Relaxed surfaces of CdBeAs4 (F222)

Miller indices refer to the conventional cell with roughly a = 11.1 Å, b = 10.0 Å, c = 4.3 Å. A slab's termination, or an adsorbate's site, needn't be the most stable one. Unless it was free, the lattice is the bulk crystal's, which may come from another functional.

A (010) slab (24 As, 6 Be and 6 Cd atoms), relaxed in r2SCAN+rVV10 with the first 14 atoms held:
36
Lattice="6.0273 0 0 -2.874 8.1289 0 0 0 29.8957" pbc="T T F"
Be 3.802 2.032 12.362
Be -0.649 6.097 12.362
As 4.211 0.236 13.818
As 3.393 3.829 13.818
As -0.239 4.3 13.818
As -1.058 7.893 13.818
Cd 0.788 2.032 14.948
Cd 2.365 6.097 14.948
As 4.527 1.051 16.078
As 3.077 3.014 16.078
As 0.077 5.115 16.078
As -1.374 7.078 16.078
Be 3.014 0 17.534
Be -1.437 4.064 17.534
As 2.556 1.973 8.639
As 4.955 2.3 8.566
As -1.845 5.95 8.586
As 0.614 6.165 8.58
Be -0.589 7.943 8.947
Cd 5.842 0.084 9.656
Cd 1.531 4.052 10.165
As -0.838 3.1 10.842
As 3.854 5.167 10.883
As 0.85 7.118 10.901
As 2.198 1.042 10.955
As 5.107 2.297 18.992
As -1.846 5.827 19.004
As 0.654 6.372 18.965
As 2.722 1.698 19.065
Cd 1.644 3.953 19.806
Cd 0.136 0.024 20.163
Be -0.211 5.421 20.97
As 2.311 0.962 21.336
As -0.631 3.146 21.283
As 3.724 4.965 21.317
As 0.983 7.23 21.28

A (110) slab (32 As, 8 Be and 8 Cd atoms), relaxed in r2SCAN+rVV10:
48
Lattice="7.6371 0 0 0 8.7191 0 0 0 29.6018" pbc="T T F"
As 5.731 5.88 7.4
As 5.652 1.949 7.454
Cd 7.321 0.033 7.648
Be 4.622 7.189 8.71
As 4.093 0.614 8.841
As 4.028 4.864 8.867
As 7.171 2.73 9.197
As 7.139 6.702 9.196
As 5.548 3.97 10.597
As 5.591 8.327 10.593
Be 7.368 1.162 10.876
Cd 3.489 6.542 11.02
Cd 3.604 2.187 11.057
Be 7.297 5.382 11.113
As 1.449 3.913 11.362
As 1.426 8.307 11.356
As 7.55 2.617 12.753
As 7.542 7.014 12.763
As 2.951 0.447 13.027
As 2.952 4.819 13.037
As 1.442 1.764 14.433
As 1.435 6.129 14.43
Cd 7.014 0.015 14.833
Be 3.191 3.288 14.806
Cd 6.996 4.375 14.769
Be 3.181 7.647 14.796
As 4.938 1.769 15.172
As 4.931 6.124 15.169
As 3.421 0.46 16.565
As 3.422 4.807 16.574
As 6.468 2.655 16.838
As 6.46 6.976 16.849
As 4.947 3.947 18.246
As 4.924 8.272 18.24
Be 6.713 1.022 18.489
Cd 2.769 6.547 18.545
Cd 2.884 2.183 18.582
Be 6.642 5.522 18.725
As 0.782 3.967 19.009
As 0.825 8.33 19.005
As 6.871 2.342 20.406
As 6.839 7.09 20.404
As 2.345 0.505 20.735
As 2.28 4.973 20.761
Be 1.751 2.83 20.892
Cd 6.689 4.392 21.953
As 0.721 6.309 22.147
As 0.642 1.521 22.202

A (010) slab (24 As, 6 Be and 6 Cd atoms), relaxed in r2SCAN+rVV10 with the first 12 atoms held:
36
Lattice="6.0273 0 0 -2.874 8.1289 0 0 0 28.4398" pbc="T T F"
As 4.211 0.236 12.362
As 3.393 3.829 12.362
As -0.239 4.3 12.362
As -1.058 7.893 12.362
Cd 0.788 2.032 13.492
Cd 2.365 6.097 13.492
As 4.527 1.051 14.622
As 3.077 3.014 14.622
As 0.077 5.115 14.622
As -1.374 7.078 14.622
Be 3.014 0 16.078
Be -1.437 4.064 16.078
As 2.634 1.822 7.18
As 4.976 2.242 7.183
As -1.823 5.887 7.183
As 0.519 6.307 7.18
Cd 0 0 8.315
Cd 1.577 4.064 8.304
As 2.306 1.036 9.455
As -0.728 3.03 9.459
As 3.881 5.099 9.459
As 0.847 7.093 9.455
Be 3.802 2.031 10.868
Be -0.649 6.098 10.868
As 2.678 1.707 17.601
As 5.134 2.337 17.592
As -1.981 5.792 17.592
As 0.476 6.422 17.601
Cd 1.577 4.064 17.661
Cd 0 0 18.526
Be 3.627 2.814 19.739
Be -0.474 5.315 19.739
As 2.222 0.999 19.913
As -0.178 3.056 19.871
As 3.331 5.073 19.871
As 0.931 7.13 19.913

A (311) slab (20 As, 5 Be and 5 Cd atoms), relaxed in r2SCAN+rVV10 with the first 8 atoms held:
30
Lattice="5.6125 0 0 2.5397 8.2395 0 0 0 26.6676" pbc="T T F"
As 7.331 7.305 11.258
Be 1.96 4.279 12.67
As 3.894 5.598 12.85
As 2.708 2.133 13.261
As 5.13 2.081 13.31
Cd 5.612 7.665 13.355
As 5.637 4.367 13.998
Be 5.879 1.341 15.409
As 4.744 3.034 6.937
As 6.203 7.876 7.733
Be 3.043 1.851 7.795
Cd 5.364 5.38 7.81
As 2.984 7.796 7.802
As 0.818 1.928 8.337
Be 3.618 7.232 9.922
As 3.055 0.263 10.058
Cd 4.888 2.319 10.507
As 4.433 5.025 10.54
As 6.889 4.987 10.555
As 2.246 2.674 15.575
Cd 3.808 4.809 16.049
As 6.074 7.455 16.048
As 3.638 7.494 16.112
As 4.012 1.494 16.791
Be 6.792 6.678 18.142
Cd 1.618 2.041 18.373
As 2.105 4.593 18.44
As 3.184 7.89 18.511
As 4.376 4.449 18.973
As 5.001 6.675 19.56

A (131) slab (20 As, 5 Be and 5 Cd atoms), relaxed in r2SCAN+rVV10 with the first 10 atoms held:
30
Lattice="6.0273 0 0 -2.365 7.9949 0 0 0 26.3939" pbc="T T F"
As -0.549 4.098 11.015
As 0.586 7.678 11.089
Cd 2.874 6.199 11.316
As -0.077 1.286 12.449
Be -0.14 4.526 13.288
As 0.27 6.838 13.34
As -2.125 7.197 13.645
As 1.374 2.783 13.718
Cd 3.662 1.303 13.945
As 4.374 4.386 15.078
As 0.568 3.206 7.116
As 0.923 1.04 8.132
As 3.259 0.786 8.396
As 2.085 4.637 8.378
Cd 4.431 3.249 8.568
Be 0.968 6.574 8.798
As -0.946 6.18 9.844
Be 1.551 1.457 10.524
As 1.839 3.769 10.657
As 1.055 1.933 16.017
Be -1.709 7.605 16.029
As 4.645 2.285 16.254
As -0.181 5.864 16.364
Cd 2.154 4.463 16.632
As 2.945 7.454 17.926
Be -0.135 2.837 18.111
Cd 2.803 0.027 18.511
As -0.472 5.03 18.652
As 3.143 5.252 18.953
As 0.552 1.057 19.29

A (010) slab (48 As, 12 Be and 12 Cd atoms), relaxed in r2SCAN+rVV10:
72
Lattice="8.7191 0 0 0 11.2386 0 0 0 29.8957" pbc="T T F"
As 8.154 7.22 8.476
As 3.822 7.335 8.534
As 2.733 9.514 8.534
As 7.121 9.629 8.476
As 1.754 1.79 8.646
As 6.126 1.79 8.645
As 0.429 3.82 8.645
As 4.801 3.82 8.646
Be 5.947 7.807 8.922
Be 0.608 9.041 8.922
Cd 4.352 0.162 9.69
Cd 2.204 5.448 9.69
Cd 0.066 0.276 9.986
Cd 6.49 5.334 9.986
As 0.402 7.314 10.815
As 4.762 7.37 10.846
As 1.793 9.479 10.846
As 6.153 9.535 10.815
As 2.584 1.786 10.944
As 3.972 3.824 10.944
As 6.893 1.808 10.951
As 8.381 3.802 10.951
Be 7.637 8.424 12.243
Be 3.278 8.424 12.348
Be 1.124 2.797 12.416
Be 5.432 2.813 12.416
As 1.745 7.38 13.729
As 6.111 7.398 13.716
As 0.445 9.451 13.716
As 4.81 9.468 13.729
As 3.921 1.769 13.863
As 8.295 1.779 13.867
As 2.634 3.841 13.863
As 6.98 3.832 13.867
Cd 0.01 5.615 14.926
Cd 4.4 5.615 14.926
Cd 2.156 11.234 14.926
Cd 6.546 11.234 14.926
As 2.634 7.388 15.989
As 6.98 7.398 15.986
As 3.921 9.46 15.989
As 8.295 9.451 15.986
As 0.445 1.778 16.136
As 4.81 1.761 16.123
As 1.745 3.849 16.123
As 6.111 3.832 16.136
Be 1.124 8.432 17.436
Be 5.432 8.417 17.436
Be 3.278 2.805 17.504
Be 7.637 2.805 17.61
As 3.972 7.405 18.909
As 8.381 7.427 18.901
As 2.584 9.443 18.909
As 6.893 9.421 18.901
As 6.153 1.695 19.038
As 1.793 1.751 19.007
As 0.402 3.915 19.038
As 4.762 3.859 19.007
Cd 6.49 5.896 19.867
Cd 0.066 10.953 19.867
Cd 2.204 5.782 20.162
Cd 4.352 11.067 20.162
Be 0.608 2.188 20.93
Be 5.947 3.422 20.93
As 0.429 7.409 21.207
As 4.801 7.41 21.206
As 1.754 9.439 21.206
As 6.126 9.439 21.207
As 2.733 1.715 21.319
As 3.822 3.895 21.319
As 7.121 1.601 21.377
As 8.154 4.01 21.377
